Relaxed structures: Cu(111) on Ta2C(01−11) (anti-CdI2 structure)

The metal film is strained to fit the substrate, and the learned potential PET-MAD placed it. DFT then relaxed the substrate's upper half and the film's two nearest planes, with the rest of the film rigid.

The substrate's slab alone (20 C and 40 Ta atoms), relaxed in r2SCAN+rVV10:
60
Lattice="-7.757 5.6171 0 -7.757 -5.6171 0 0 0 26.7922" pbc="T T F"
C -10.86 -3.072 5.5
C -7.757 -3.072 5.5
C -4.654 -3.072 5.5
C -9.308 2.545 5.5
C -6.205 2.545 5.5
Ta -13.962 1.054 5.564
Ta -10.86 1.054 5.564
Ta -7.757 1.054 5.564
Ta -4.654 1.054 5.564
Ta -1.551 1.054 5.564
Ta -12.411 -1.593 5.847
Ta -9.308 -1.593 5.847
Ta -6.206 -1.593 5.847
Ta -3.103 -1.593 5.847
Ta -7.757 4.025 5.847
Ta -10.86 -3.292 7.819
Ta -7.757 -3.292 7.819
Ta -4.654 -3.292 7.819
Ta -9.309 2.325 7.819
Ta -6.206 2.325 7.819
C -12.411 -1.761 7.987
C -9.309 -1.761 7.987
C -6.206 -1.761 7.987
C -3.103 -1.761 7.987
C -7.757 3.856 7.987
Ta -13.963 -0.232 8.175
Ta -10.86 -0.232 8.175
Ta -7.757 -0.232 8.175
Ta -4.654 -0.232 8.175
Ta -1.551 -0.232 8.175
Ta -12.411 -2.004 10.16
Ta -9.309 -2.004 10.16
Ta -6.206 -2.004 10.16
Ta -3.103 -2.004 10.16
Ta -7.757 3.613 10.16
C -13.963 -0.475 10.347
C -10.86 -0.475 10.347
C -7.757 -0.475 10.347
C -4.654 -0.475 10.347
C -1.551 -0.475 10.347
Ta -7.757 -4.561 10.515
Ta -12.411 1.056 10.515
Ta -9.308 1.056 10.515
Ta -6.205 1.056 10.515
Ta -3.102 1.056 10.515
Ta -13.962 -0.644 12.488
Ta -10.86 -0.644 12.488
Ta -7.757 -0.644 12.488
Ta -4.654 -0.644 12.488
Ta -1.551 -0.644 12.488
C -7.757 -4.781 12.835
Ta -9.309 -3.29 12.77
Ta -6.206 -3.29 12.77
C -12.411 0.836 12.835
C -9.308 0.836 12.835
C -6.206 0.836 12.835
C -3.103 0.836 12.835
Ta -10.86 2.327 12.77
Ta -7.757 2.327 12.77
Ta -4.654 2.328 12.77

The strained film alone (64 Cu atoms), relaxed in r2SCAN+rVV10:
64
Lattice="-7.757 5.6171 0 -7.757 -5.6171 0 0 0 26.7922" pbc="T T F"
Cu -9.135 -4.002 15.112
Cu -7.196 -2.598 15.112
Cu -9.62 -1.544 15.112
Cu -5.256 -1.193 15.112
Cu -12.044 -0.491 15.112
Cu -7.68 -0.14 15.112
Cu -3.317 0.211 15.112
Cu -14.468 0.562 15.112
Cu -10.104 0.913 15.112
Cu -5.741 1.264 15.112
Cu -12.529 1.966 15.112
Cu -8.165 2.317 15.112
Cu -3.802 2.668 15.112
Cu -10.589 3.37 15.112
Cu -6.226 3.722 15.112
Cu -8.65 4.775 15.112
Cu -7.7 -4.039 17.155
Cu -10.124 -2.986 17.155
Cu -5.761 -2.635 17.155
Cu -12.549 -1.933 17.155
Cu -8.185 -1.582 17.155
Cu -3.822 -1.231 17.155
Cu -10.609 -0.529 17.155
Cu -6.246 -0.178 17.155
Cu -1.883 0.173 17.155
Cu -13.033 0.524 17.155
Cu -8.67 0.876 17.155
Cu -4.307 1.227 17.155
Cu -11.094 1.929 17.155
Cu -6.731 2.28 17.155
Cu -9.155 3.333 17.155
Cu -7.216 4.737 17.155
Cu -6.264 -4.076 19.203
Cu -8.688 -3.022 19.203
Cu -4.325 -2.671 19.203
Cu -11.112 -1.969 19.203
Cu -6.749 -1.618 19.203
Cu -2.385 -1.267 19.203
Cu -13.536 -0.916 19.203
Cu -9.173 -0.565 19.203
Cu -4.809 -0.214 19.203
Cu -0.446 0.137 19.203
Cu -11.597 0.488 19.203
Cu -7.233 0.839 19.203
Cu -2.87 1.19 19.203
Cu -9.658 1.893 19.203
Cu -5.294 2.244 19.203
Cu -7.718 3.297 19.203
Cu -9.173 -4.31 21.259
Cu -7.233 -2.905 21.259
Cu -9.658 -1.852 21.259
Cu -5.294 -1.501 21.259
Cu -12.082 -0.799 21.259
Cu -7.718 -0.448 21.259
Cu -3.355 -0.097 21.259
Cu -14.506 0.254 21.259
Cu -10.142 0.605 21.259
Cu -5.779 0.956 21.259
Cu -12.566 1.659 21.259
Cu -8.203 2.01 21.259
Cu -3.84 2.361 21.259
Cu -10.627 3.063 21.259
Cu -6.264 3.414 21.259
Cu -8.688 4.467 21.259
